Relaxed point defects in Zr4InN2 (Cmcm)

Each is one defect in a periodic cell, named by the atoms that it adds and removes. Nearby atoms may have rearranged, and its site needn't be the most stable one. Unless it was free, the lattice is the bulk crystal's, which may come from another functional.

One interstitial He atom (HeIn10N20Zr40), relaxed in r2SCAN with the lattice free:
71
Lattice="8.5881 -5.7071 -0.0007 17.1763 0 0 0 0.0015 11.8929" pbc="T T T"
Zr 18.896 -5.699 0.004
Zr 6.889 -0.009 0.002
Zr 13.727 -0.009 0.002
N 5.163 -1.509 0.738
N 8.594 -1.505 0.741
N 12.023 -1.505 0.741
N 15.453 -1.509 0.738
N 18.896 -1.573 0.759
He 10.308 -5.059 1.134
Zr 6.881 -2.93 1.195
Zr 10.308 -2.875 1.218
Zr 13.735 -2.93 1.195
Zr 17.173 -2.929 1.198
Zr 20.62 -2.929 1.198
In 8.551 -4.446 3.042
In 12.065 -4.446 3.042
In 15.451 -4.442 2.996
In 18.896 -4.448 2.994
In 22.342 -4.442 2.996
Zr 5.157 -1.036 2.99
Zr 8.581 -1.019 2.999
Zr 12.035 -1.019 2.999
Zr 15.459 -1.036 2.99
Zr 1.72 -1.074 3.056
Zr 6.868 -2.908 4.797
Zr 10.308 -2.931 4.765
Zr 13.749 -2.908 4.797
Zr 17.174 -2.933 4.789
Zr 20.619 -2.933 4.789
N 5.148 -1.501 5.242
N 8.596 -1.503 5.243
N 12.02 -1.503 5.243
N 15.468 -1.501 5.242
N 18.896 -1.516 5.257
Zr 12.042 -5.703 5.968
Zr 15.456 -5.695 5.968
Zr 22.336 -5.695 5.968
Zr 25.751 -5.703 5.968
Zr 10.308 0 5.961
N 6.876 -4.19 6.68
N 10.308 -4.182 6.675
N 13.741 -4.19 6.68
N 17.179 -4.194 6.692
N 20.613 -4.194 6.692
Zr 5.156 -2.778 7.149
Zr 8.592 -2.771 7.143
Zr 12.024 -2.771 7.143
Zr 15.46 -2.778 7.149
Zr 18.896 -2.788 7.146
Zr 10.308 -4.666 8.908
Zr 13.746 -4.672 8.917
Zr 17.171 -4.674 8.934
Zr 20.622 -4.674 8.934
Zr 24.046 -4.672 8.917
In 3.434 -1.254 8.934
In 6.871 -1.253 8.928
In 13.745 -1.253 8.928
In 17.182 -1.254 8.934
In 10.308 -1.242 8.925
Zr 5.16 -2.787 10.719
Zr 8.591 -2.764 10.719
Zr 12.025 -2.764 10.719
Zr 15.456 -2.787 10.719
Zr 18.896 -2.795 10.722
N 10.308 -4.111 11.087
N 6.866 -4.194 11.177
N 13.75 -4.194 11.177
N 17.177 -4.186 11.189
N 20.615 -4.186 11.189
Zr 3.581 -0.031 11.814
Zr 17.036 -0.031 11.814

One interstitial C atom (CIn10N20Zr40), relaxed in r2SCAN with the lattice free:
71
Lattice="8.5623 -5.7755 0 17.1246 0 0 0 0.0001 11.7862" pbc="T T T"
N 11.978 -1.384 0.623
N 5.148 -1.557 0.695
N 18.808 -1.557 0.695
N 8.61 -1.532 0.718
N 15.346 -1.532 0.718
Zr 6.912 -2.946 1.144
Zr 17.043 -2.946 1.144
Zr 20.54 -2.963 1.168
Zr 10.391 -2.943 1.291
Zr 13.565 -2.943 1.291
In 11.978 -4.934 2.943
In 8.568 -4.538 2.943
In 15.388 -4.538 2.943
In 18.723 -4.405 2.943
In 22.357 -4.405 2.943
C 11.978 -2.849 2.943
Zr 5.234 -1.162 2.943
Zr 18.721 -1.162 2.943
Zr 8.576 -1.017 2.943
Zr 15.38 -1.017 2.943
Zr 11.978 -0.764 2.943
Zr 10.391 -2.943 4.596
Zr 13.565 -2.943 4.596
Zr 20.54 -2.963 4.719
Zr 6.912 -2.946 4.742
Zr 17.043 -2.946 4.742
N 5.148 -1.557 5.192
N 18.808 -1.557 5.192
N 8.61 -1.532 5.169
N 15.346 -1.532 5.169
N 11.978 -1.384 5.263
Zr 8.573 -5.758 5.9
Zr 15.383 -5.758 5.9
Zr 3.416 -0.042 5.896
Zr 10.274 0 5.891
Zr 13.681 0 5.891
N 10.28 -4.26 6.59
N 13.676 -4.26 6.59
N 6.874 -4.242 6.617
N 17.082 -4.242 6.617
N 20.54 -4.238 6.623
Zr 5.152 -2.834 7.068
Zr 8.614 -2.816 7.053
Zr 11.978 -2.829 7.05
Zr 15.342 -2.816 7.053
Zr 18.803 -2.834 7.068
Zr 10.283 -4.766 8.836
Zr 13.673 -4.766 8.836
Zr 17.086 -4.739 8.836
Zr 20.54 -4.708 8.836
Zr 23.995 -4.739 8.836
In 3.416 -1.291 8.836
In 6.861 -1.276 8.836
In 17.095 -1.276 8.836
In 10.29 -1.243 8.836
In 13.666 -1.243 8.836
Zr 5.152 -2.834 10.605
Zr 8.614 -2.816 10.62
Zr 11.978 -2.829 10.622
Zr 15.342 -2.816 10.62
Zr 18.803 -2.834 10.605
N 20.54 -4.238 11.05
N 10.28 -4.26 11.083
N 13.676 -4.26 11.083
N 6.874 -4.242 11.056
N 17.082 -4.242 11.056
Zr 8.573 -5.758 11.773
Zr 15.383 -5.758 11.773
Zr 3.416 -0.042 11.777
Zr 10.274 0 11.781
Zr 13.681 0 11.781

One interstitial F atom (FIn10N20Zr40), relaxed in r2SCAN with the lattice free:
71
Lattice="8.5852 -5.7268 0 17.1703 0 0 0 0 11.8672" pbc="T T T"
Zr 8.583 -5.717 0
Zr 12.026 -5.716 0.037
Zr 15.469 -5.717 0
Zr 18.879 -5.698 0.002
Zr 22.344 -5.698 0.002
N 5.16 -1.507 0.72
N 8.591 -1.506 0.722
N 15.461 -1.506 0.722
N 18.892 -1.507 0.72
N 12.026 -1.471 0.762
Zr 6.878 -2.921 1.177
Zr 10.311 -2.92 1.202
Zr 13.741 -2.92 1.202
Zr 17.174 -2.921 1.177
Zr 20.611 -2.921 1.175
In 8.585 -4.461 2.963
In 12.026 -4.481 2.963
In 15.467 -4.461 2.963
In 18.884 -4.444 2.963
In 22.338 -4.444 2.963
Zr 1.713 -1.025 2.963
Zr 5.169 -1.025 2.963
Zr 8.59 -1.018 2.963
Zr 12.026 -0.988 2.963
Zr 15.462 -1.018 2.963
Zr 6.878 -2.921 4.75
Zr 10.311 -2.92 4.725
Zr 13.741 -2.92 4.725
Zr 17.174 -2.921 4.75
Zr 20.611 -2.921 4.752
N 5.16 -1.507 5.207
N 8.591 -1.506 5.205
N 12.026 -1.471 5.165
N 15.461 -1.506 5.205
N 18.892 -1.507 5.207
Zr 8.583 -5.717 5.927
Zr 12.026 -5.716 5.89
Zr 15.469 -5.717 5.927
Zr 18.879 -5.698 5.925
Zr 22.344 -5.698 5.925
N 6.882 -4.194 6.641
N 17.17 -4.194 6.641
N 10.338 -4.231 6.655
N 13.714 -4.231 6.655
N 20.611 -4.176 6.651
Zr 12.026 -2.695 7.01
Zr 5.172 -2.773 7.112
Zr 8.641 -2.795 7.099
Zr 15.411 -2.795 7.099
Zr 18.88 -2.773 7.112
Zr 10.174 -4.798 8.897
Zr 13.878 -4.798 8.897
Zr 17.145 -4.654 8.897
Zr 20.611 -4.654 8.897
Zr 24.077 -4.654 8.897
F 12.026 -3.771 8.897
In 3.441 -1.264 8.897
In 6.959 -1.319 8.897
In 17.093 -1.319 8.897
In 10.29 -1.187 8.897
In 13.762 -1.187 8.897
Zr 5.172 -2.773 10.682
Zr 8.641 -2.795 10.695
Zr 15.411 -2.795 10.695
Zr 18.88 -2.773 10.682
Zr 12.026 -2.695 10.784
N 10.338 -4.231 11.139
N 13.714 -4.231 11.139
N 20.611 -4.176 11.143
N 6.882 -4.194 11.153
N 17.17 -4.194 11.153

One interstitial H atom (HIn10N20Zr40), relaxed in r2SCAN with the lattice free:
71
Lattice="8.5893 -5.7036 0 17.1786 0 0 0 0 11.8476" pbc="T T T"
N 5.15 -1.498 0.703
N 8.595 -1.5 0.707
N 12.023 -1.5 0.707
N 15.469 -1.498 0.703
N 18.898 -1.499 0.705
Zr 6.869 -2.907 1.158
Zr 10.309 -2.931 1.152
Zr 13.749 -2.907 1.158
Zr 17.185 -2.914 1.163
Zr 20.612 -2.914 1.163
In 18.898 -4.454 2.946
In 8.576 -4.446 2.946
In 12.042 -4.446 2.946
In 15.451 -4.425 2.946
In 22.345 -4.425 2.946
H 10.309 -1.954 2.946
Zr 1.72 -1.01 2.946
Zr 5.151 -1.02 2.946
Zr 8.548 -1.008 2.946
Zr 12.07 -1.008 2.946
Zr 15.467 -1.02 2.946
Zr 6.869 -2.907 4.734
Zr 10.309 -2.931 4.74
Zr 13.749 -2.907 4.734
Zr 17.185 -2.914 4.729
Zr 20.612 -2.914 4.729
N 5.15 -1.498 5.189
N 8.595 -1.5 5.186
N 12.023 -1.5 5.186
N 15.469 -1.498 5.189
N 18.898 -1.499 5.187
Zr 8.588 -5.692 5.907
Zr 12.03 -5.692 5.907
Zr 15.461 -5.69 5.906
Zr 18.898 -5.68 5.925
Zr 22.336 -5.69 5.906
N 6.875 -4.184 6.629
N 10.309 -4.185 6.636
N 13.744 -4.184 6.629
N 17.179 -4.184 6.625
N 20.618 -4.184 6.625
Zr 5.154 -2.772 7.086
Zr 8.591 -2.771 7.084
Zr 12.027 -2.771 7.084
Zr 15.464 -2.772 7.086
Zr 18.898 -2.768 7.087
Zr 10.309 -4.664 8.87
Zr 13.745 -4.663 8.87
Zr 17.18 -4.662 8.87
Zr 20.616 -4.662 8.87
Zr 24.052 -4.663 8.87
In 3.439 -1.245 8.87
In 6.873 -1.244 8.87
In 10.309 -1.244 8.87
In 13.745 -1.244 8.87
In 17.179 -1.245 8.87
Zr 5.154 -2.772 10.653
Zr 8.591 -2.771 10.656
Zr 12.027 -2.771 10.656
Zr 15.464 -2.772 10.653
Zr 18.898 -2.768 10.653
N 6.875 -4.184 11.111
N 10.309 -4.185 11.104
N 13.744 -4.184 11.111
N 17.179 -4.184 11.115
N 20.618 -4.184 11.115
Zr 8.588 -5.692 11.833
Zr 12.03 -5.692 11.833
Zr 15.461 -5.69 11.834
Zr 18.898 -5.68 11.815
Zr 22.336 -5.69 11.834

One interstitial B atom (BIn10N20Zr40), relaxed in r2SCAN with the lattice free:
71
Lattice="8.5536 -5.7852 0 17.1071 0 0 0 0.0001 11.8079" pbc="T T T"
N 11.966 -1.391 0.611
N 5.143 -1.565 0.694
N 18.788 -1.565 0.694
N 8.587 -1.519 0.717
N 15.344 -1.519 0.717
Zr 6.907 -2.95 1.146
Zr 17.025 -2.95 1.146
Zr 20.519 -2.975 1.168
Zr 10.357 -2.947 1.253
Zr 13.574 -2.947 1.253
In 11.966 -4.939 2.949
In 8.569 -4.55 2.949
In 15.362 -4.55 2.949
In 18.694 -4.407 2.949
In 22.345 -4.407 2.949
B 11.966 -2.856 2.949
Zr 5.218 -1.176 2.949
Zr 18.713 -1.176 2.949
Zr 8.567 -1.013 2.949
Zr 15.365 -1.013 2.949
Zr 11.966 -0.725 2.949
Zr 10.357 -2.947 4.644
Zr 13.574 -2.947 4.644
Zr 20.519 -2.975 4.73
Zr 6.907 -2.95 4.751
Zr 17.025 -2.95 4.751
N 5.143 -1.565 5.203
N 18.788 -1.565 5.203
N 8.587 -1.519 5.18
N 15.344 -1.519 5.18
N 11.966 -1.391 5.286
Zr 8.566 -5.771 5.908
Zr 15.366 -5.771 5.908
Zr 3.412 -0.05 5.912
Zr 10.269 -0.003 5.907
Zr 13.662 -0.003 5.907
N 10.277 -4.274 6.612
N 13.654 -4.274 6.612
N 6.865 -4.246 6.628
N 17.066 -4.246 6.628
N 20.519 -4.245 6.639
Zr 5.144 -2.835 7.083
Zr 8.607 -2.824 7.065
Zr 11.966 -2.835 7.085
Zr 15.324 -2.824 7.065
Zr 18.787 -2.835 7.083
Zr 10.267 -4.782 8.853
Zr 13.665 -4.782 8.853
Zr 17.067 -4.74 8.853
Zr 20.519 -4.715 8.853
Zr 23.972 -4.74 8.853
In 3.412 -1.294 8.853
In 6.862 -1.283 8.853
In 17.069 -1.283 8.853
In 10.272 -1.237 8.853
In 13.659 -1.237 8.853
Zr 5.144 -2.835 10.622
Zr 8.607 -2.824 10.64
Zr 11.966 -2.835 10.62
Zr 15.324 -2.824 10.64
Zr 18.787 -2.835 10.622
N 10.277 -4.274 11.093
N 13.654 -4.274 11.093
N 6.865 -4.246 11.077
N 17.066 -4.246 11.077
N 20.519 -4.245 11.067
Zr 8.566 -5.771 11.797
Zr 15.366 -5.771 11.797
Zr 3.412 -0.05 11.793
Zr 10.269 -0.002 11.798
Zr 13.662 -0.002 11.798

One interstitial Cl atom (ClIn10N20Zr40), relaxed in r2SCAN with the lattice free:
71
Lattice="8.7193 -5.7634 0.0322 17.4387 0 0 0 -0.067 11.8368" pbc="T T T"
N 5.313 -1.573 0.742
N 15.613 -1.573 0.742
N 8.724 -1.535 0.72
N 12.202 -1.535 0.72
N 19.182 -2.181 0.919
Cl 10.463 -5.41 0.959
Zr 10.463 -2.917 1.144
Zr 6.996 -2.959 1.2
Zr 13.931 -2.959 1.2
Zr 17.347 -3.071 1.259
Zr 21.018 -3.071 1.259
In 19.182 -4.553 3.048
In 15.637 -4.546 3.043
In 22.728 -4.546 3.043
Zr 1.744 -1.155 2.997
Zr 5.238 -1.076 3.002
Zr 15.689 -1.076 3.002
Zr 8.714 -1.041 2.99
Zr 12.212 -1.041 2.99
In 8.633 -4.508 3.06
In 12.294 -4.508 3.06
Zr 10.463 -2.983 4.729
Zr 17.435 -2.984 4.77
Zr 20.93 -2.984 4.77
Zr 6.96 -2.927 4.798
Zr 13.966 -2.927 4.798
N 19.182 -1.564 5.227
N 5.209 -1.539 5.223
N 8.732 -1.549 5.206
N 12.194 -1.549 5.206
N 15.717 -1.539 5.224
Zr 3.489 -0.034 5.921
Zr 10.463 -0.04 5.911
Zr 17.437 -0.034 5.921
Zr 15.676 -5.773 5.968
Zr 22.689 -5.773 5.968
N 10.463 -4.245 6.608
N 17.453 -4.255 6.672
N 20.912 -4.255 6.672
N 6.965 -4.243 6.657
N 13.961 -4.243 6.657
Zr 5.2 -2.835 7.134
Zr 8.712 -2.833 7.104
Zr 12.215 -2.833 7.104
Zr 15.727 -2.835 7.134
Zr 19.182 -2.847 7.13
Zr 13.963 -4.773 8.843
Zr 24.402 -4.773 8.843
Zr 10.463 -4.685 8.825
In 10.463 -1.273 8.818
Zr 17.428 -4.798 8.868
Zr 20.937 -4.798 8.868
In 6.937 -1.287 8.858
In 13.989 -1.287 8.859
In 3.431 -1.274 8.95
In 17.496 -1.274 8.95
Zr 5.219 -2.897 10.645
Zr 15.707 -2.897 10.645
Zr 8.669 -2.794 10.595
Zr 12.257 -2.794 10.595
Zr 19.182 -2.981 10.726
N 10.463 -3.823 10.796
N 6.904 -4.274 11.099
N 14.022 -4.274 11.099
N 17.452 -4.324 11.145
N 20.913 -4.324 11.145
Zr 3.994 -0.078 11.808
Zr 7.112 -0.076 11.833
Zr 10.463 -0.099 11.827
Zr 13.814 -0.076 11.833
Zr 16.932 -0.078 11.808

One interstitial O atom (In10N20OZr40), relaxed in r2SCAN with the lattice free:
71
Lattice="8.5749 -5.7225 0 17.1499 0 0 0 0 11.8888" pbc="T T T"
Zr 18.859 -5.703 0.005
Zr 22.314 -5.703 0.005
Zr 3.437 -0.002 0.058
N 5.155 -1.514 0.721
N 8.582 -1.502 0.72
N 15.442 -1.502 0.72
N 18.868 -1.514 0.721
N 12.012 -1.474 0.762
Zr 6.876 -2.918 1.175
Zr 10.304 -2.916 1.206
Zr 13.719 -2.916 1.206
Zr 17.147 -2.918 1.175
Zr 20.587 -2.929 1.177
In 8.579 -4.457 2.969
In 12.012 -4.482 2.969
In 15.445 -4.457 2.969
In 18.852 -4.437 2.969
In 22.321 -4.437 2.969
Zr 1.71 -1.037 2.969
Zr 5.164 -1.037 2.969
Zr 8.579 -1.022 2.969
Zr 12.012 -0.976 2.969
Zr 15.445 -1.022 2.969
Zr 10.304 -2.916 4.732
Zr 13.719 -2.916 4.732
Zr 6.876 -2.918 4.762
Zr 17.147 -2.918 4.762
Zr 20.587 -2.929 4.761
N 5.155 -1.514 5.217
N 8.582 -1.502 5.218
N 12.012 -1.474 5.176
N 15.442 -1.502 5.218
N 18.868 -1.514 5.217
Zr 8.577 -5.707 5.94
Zr 15.447 -5.707 5.94
Zr 18.859 -5.703 5.933
Zr 22.314 -5.703 5.933
Zr 3.437 -0.002 5.88
N 10.315 -4.226 6.642
N 13.709 -4.226 6.642
N 6.878 -4.192 6.656
N 17.145 -4.192 6.656
N 20.587 -4.183 6.665
Zr 5.167 -2.779 7.121
Zr 8.625 -2.782 7.115
Zr 15.399 -2.782 7.115
Zr 18.857 -2.779 7.121
Zr 12.012 -2.746 7.061
Zr 10.258 -4.742 8.913
Zr 13.765 -4.742 8.913
Zr 20.587 -4.651 8.913
Zr 17.126 -4.644 8.913
Zr 24.048 -4.644 8.913
O 12.012 -3.712 8.913
In 3.437 -1.287 8.913
In 6.921 -1.293 8.913
In 17.103 -1.293 8.913
In 10.265 -1.182 8.913
In 13.758 -1.182 8.913
Zr 5.167 -2.779 10.706
Zr 8.625 -2.782 10.712
Zr 15.399 -2.782 10.712
Zr 18.857 -2.779 10.706
Zr 12.012 -2.746 10.766
N 6.878 -4.192 11.171
N 10.315 -4.226 11.185
N 13.709 -4.226 11.185
N 17.145 -4.192 11.171
N 20.587 -4.183 11.162
Zr 8.577 -5.707 11.887
Zr 15.447 -5.707 11.887

One interstitial Al atom (AlIn10N20Zr40), relaxed in r2SCAN with the lattice free:
71
Lattice="8.7262 -5.7257 -0.0204 17.4524 0 0 0 0.0426 11.8057" pbc="T T T"
Zr 8.731 -5.725 -0.004
Zr 12.219 -5.723 0.012
Zr 15.707 -5.725 -0.004
Zr 19.196 -5.722 0.009
Zr 22.694 -5.722 0.009
N 8.731 -1.519 0.718
N 12.219 -1.507 0.746
N 15.706 -1.519 0.718
N 5.228 -1.513 0.759
N 19.21 -1.513 0.759
Zr 6.985 -2.924 1.186
Zr 10.486 -2.915 1.179
Zr 13.952 -2.915 1.179
Zr 17.453 -2.924 1.186
Zr 20.945 -2.921 1.221
In 19.172 -4.487 2.938
In 22.717 -4.487 2.938
Zr 8.683 -1.029 2.908
Zr 15.755 -1.029 2.908
In 8.753 -4.449 2.95
In 12.219 -4.436 2.973
In 15.684 -4.449 2.95
Zr 1.765 -1.005 2.958
Zr 5.22 -1.005 2.958
Zr 12.219 -1.008 2.993
Zr 20.945 -2.965 4.733
Zr 6.978 -2.9 4.701
Zr 17.459 -2.9 4.701
Zr 10.474 -2.922 4.755
Zr 13.964 -2.922 4.755
N 5.211 -1.533 5.192
N 8.623 -1.533 5.17
N 12.219 -1.453 5.239
N 15.814 -1.533 5.17
N 19.226 -1.533 5.192
Zr 18.681 -5.679 5.754
Zr 23.209 -5.678 5.754
Zr 3.492 -0.063 5.899
Zr 0.13 0.002 5.908
Zr 6.855 0.002 5.908
N 10.468 -4.263 6.619
N 13.969 -4.263 6.619
N 7.084 -4.183 6.625
N 17.353 -4.183 6.625
N 20.945 -4.233 6.636
Al 12.219 -0.396 6.865
Zr 5.254 -2.801 7.091
Zr 8.737 -2.807 7.087
Zr 15.7 -2.807 7.087
Zr 19.184 -2.801 7.091
Zr 12.219 -3.019 7.154
In 10.445 -1.196 8.847
In 13.992 -1.196 8.847
Zr 10.458 -4.735 8.904
Zr 13.98 -4.735 8.904
Zr 17.417 -4.657 8.902
Zr 24.473 -4.657 8.902
In 3.492 -1.282 8.865
In 6.996 -1.263 8.853
In 17.441 -1.263 8.853
Zr 20.945 -4.574 9.062
Zr 8.744 -2.757 10.64
Zr 12.219 -2.761 10.62
Zr 15.693 -2.757 10.64
Zr 5.262 -2.734 10.673
Zr 19.175 -2.734 10.673
N 7.004 -4.162 11.106
N 10.486 -4.164 11.093
N 13.951 -4.164 11.093
N 17.433 -4.162 11.106
N 20.945 -4.133 11.189

One interstitial S atom (In10N20SZr40), relaxed in r2SCAN with the lattice free:
71
Lattice="8.6124 -5.72 -0.0079 17.2248 0 0 0 0.0161 11.9685" pbc="T T T"
Zr 15.496 -5.666 0.009
Zr 18.949 -5.663 0.011
Zr 22.402 -5.666 0.009
Zr 8.606 -5.692 0.069
Zr 12.066 -5.692 0.069
N 5.138 -1.467 0.74
N 15.535 -1.467 0.74
N 18.949 -1.494 0.766
N 8.59 -1.45 0.775
N 12.083 -1.45 0.775
Zr 17.24 -2.918 1.2
Zr 20.658 -2.918 1.2
Zr 6.837 -2.842 1.192
Zr 10.336 -2.825 1.224
Zr 13.836 -2.842 1.192
In 8.522 -4.385 2.921
In 12.151 -4.385 2.921
In 18.949 -4.466 2.978
In 15.478 -4.447 2.976
In 22.419 -4.447 2.976
Zr 5.136 -1.024 3.014
Zr 8.589 -1.003 3.034
Zr 12.084 -1.003 3.034
Zr 15.536 -1.024 3.014
Zr 1.724 -0.996 3.067
N 10.336 -5.046 4.389
Zr 17.22 -2.995 4.797
Zr 20.677 -2.995 4.797
Zr 6.869 -2.924 4.808
Zr 10.336 -2.908 4.767
Zr 13.804 -2.924 4.808
N 18.949 -1.738 5.328
N 5.151 -1.523 5.265
N 8.588 -1.482 5.275
N 12.085 -1.482 5.275
N 15.521 -1.523 5.265
Zr 3.456 -0.006 5.748
Zr 17.217 -0.006 5.748
Zr 15.495 -5.676 5.998
Zr 18.949 -5.702 6
Zr 22.403 -5.676 5.998
N 6.886 -4.182 6.748
N 13.787 -4.182 6.748
N 17.218 -4.2 6.731
N 20.679 -4.2 6.731
S 10.336 -4.268 6.973
Zr 5.162 -2.76 7.192
Zr 15.511 -2.76 7.192
Zr 18.949 -2.824 7.217
Zr 8.498 -2.641 7.191
Zr 12.175 -2.641 7.191
Zr 17.233 -4.674 9.013
Zr 20.665 -4.674 9.013
Zr 13.76 -4.62 9.021
Zr 24.138 -4.62 9.021
In 10.336 -1.254 9.008
In 3.442 -1.216 8.964
In 6.833 -1.189 9.021
In 13.84 -1.189 9.021
In 17.231 -1.216 8.964
Zr 10.336 -4.676 9.365
Zr 5.137 -2.735 10.791
Zr 8.587 -2.692 10.838
Zr 12.086 -2.692 10.838
Zr 15.536 -2.735 10.791
Zr 18.949 -2.704 10.793
N 6.871 -4.126 11.27
N 13.802 -4.126 11.27
N 17.236 -4.149 11.259
N 20.662 -4.149 11.259
N 10.336 -4.086 11.413
